Relaxed structures: Fm-3m CaO(100) on P21/c La2SiO5(100)

9 cells of CaO(100) on 2 of La2SiO5(100), with [01-1] along [01-1]; the film is strained by +4.3% and −2.5% in the plane and −0.1% along its normal. The learned potential PET-MAD placed the film on the substrate, for up to three pairs of terminations. DFT then relaxed up to 6 Å on each side of the interface, with the rest of the substrate held and the rest of the film rigid, and the same atoms of each slab alone.

The strained slab of Fm-3m CaO(100) alone (72 Ca and 72 O atoms), relaxed in r2SCAN+rVV10:
144
Lattice="7.0117 7.5015 0 -7.0117 7.5015 0 0 0 30.24" pbc="T T F"
Ca -0.227 1.911 6.798
Ca -2.564 4.412 6.798
O -0.227 4.41 6.818
Ca 2.11 4.412 6.798
Ca -4.901 6.912 6.798
O -2.564 6.911 6.818
Ca -0.227 6.912 6.798
O 2.11 6.911 6.818
Ca 4.448 6.912 6.798
O -4.901 9.411 6.818
Ca -2.564 9.413 6.798
O -0.227 9.411 6.818
Ca 2.11 9.413 6.798
O 4.448 9.411 6.818
O -2.564 11.912 6.818
Ca -0.227 11.913 6.798
O 2.11 11.912 6.818
O -0.227 14.412 6.818
O -0.227 1.911 9.139
O -2.564 4.412 9.139
Ca -0.227 4.411 9.149
O 2.11 4.412 9.139
O -4.902 6.912 9.139
Ca -2.564 6.912 9.149
O -0.227 6.912 9.139
Ca 2.11 6.912 9.149
O 4.448 6.912 9.139
Ca -4.901 9.412 9.149
O -2.564 9.413 9.139
Ca -0.227 9.412 9.149
O 2.11 9.413 9.139
Ca 4.447 9.412 9.149
Ca -2.564 11.913 9.149
O -0.227 11.913 9.139
Ca 2.11 11.913 9.149
Ca -0.227 14.413 9.149
Ca -0.227 1.912 11.529
Ca -2.564 4.412 11.529
O -0.227 4.412 11.529
Ca 2.11 4.412 11.529
Ca -4.901 6.913 11.529
O -2.564 6.913 11.529
Ca -0.227 6.913 11.529
O 2.11 6.913 11.529
Ca 4.448 6.913 11.529
O -4.901 9.413 11.529
Ca -2.564 9.413 11.529
O -0.227 9.413 11.529
Ca 2.11 9.413 11.529
O 4.448 9.413 11.529
O -2.564 11.914 11.529
Ca -0.227 11.914 11.529
O 2.11 11.914 11.529
O -0.227 14.414 11.529
O -0.227 1.912 13.923
O -2.564 4.412 13.923
Ca -0.227 4.412 13.923
O 2.11 4.412 13.923
O -4.901 6.913 13.923
Ca -2.564 6.913 13.923
O -0.227 6.913 13.923
Ca 2.11 6.913 13.923
O 4.448 6.913 13.923
Ca -4.901 9.413 13.923
O -2.564 9.413 13.923
Ca -0.227 9.413 13.923
O 2.11 9.413 13.923
Ca 4.448 9.413 13.923
Ca -2.564 11.914 13.923
O -0.227 11.914 13.923
Ca 2.11 11.914 13.923
Ca -0.227 14.414 13.923
Ca -0.227 1.912 16.317
Ca -2.564 4.412 16.317
O -0.227 4.412 16.317
Ca 2.11 4.412 16.317
Ca -4.901 6.913 16.317
O -2.564 6.913 16.317
Ca -0.227 6.913 16.317
O 2.11 6.913 16.317
Ca 4.448 6.913 16.317
O -4.901 9.413 16.317
Ca -2.564 9.413 16.317
O -0.227 9.413 16.317
Ca 2.11 9.413 16.317
O 4.448 9.413 16.317
O -2.564 11.914 16.317
Ca -0.227 11.914 16.317
O 2.11 11.914 16.317
O -0.227 14.414 16.317
O -0.227 1.912 18.712
O -2.564 4.412 18.712
Ca -0.227 4.412 18.712
O 2.11 4.412 18.712
O -4.901 6.913 18.712
Ca -2.564 6.913 18.712
O -0.227 6.913 18.712
Ca 2.11 6.913 18.712
O 4.448 6.913 18.712
Ca -4.901 9.413 18.712
O -2.564 9.413 18.712
Ca -0.227 9.413 18.712
O 2.11 9.413 18.712
Ca 4.448 9.413 18.712
Ca -2.564 11.914 18.712
O -0.227 11.914 18.712
Ca 2.11 11.914 18.712
Ca -0.227 14.414 18.712
Ca -0.227 1.914 21.096
Ca -2.564 4.414 21.096
O -0.227 4.409 21.087
Ca 2.11 4.414 21.096
Ca -4.902 6.915 21.096
O -2.565 6.91 21.087
Ca -0.227 6.915 21.096
O 2.11 6.91 21.087
Ca 4.447 6.915 21.096
O -4.902 9.41 21.087
Ca -2.564 9.415 21.096
O -0.227 9.41 21.087
Ca 2.11 9.415 21.096
O 4.447 9.41 21.087
O -2.565 11.911 21.087
Ca -0.227 11.916 21.096
O 2.11 11.911 21.087
O -0.228 14.411 21.087
O -0.227 1.907 23.422
O -2.564 4.407 23.422
O 2.11 4.407 23.422
O -4.902 6.908 23.422
O -0.227 6.908 23.422
O 4.447 6.908 23.422
O -2.564 9.408 23.422
O 2.11 9.408 23.422
O -0.227 11.909 23.422
Ca -0.226 4.411 23.452
Ca -2.564 6.911 23.452
Ca 2.111 6.911 23.452
Ca -4.901 9.412 23.452
Ca -0.226 9.412 23.452
Ca 4.448 9.412 23.452
Ca -2.564 11.912 23.452
Ca 2.111 11.912 23.452
Ca -0.226 14.413 23.452
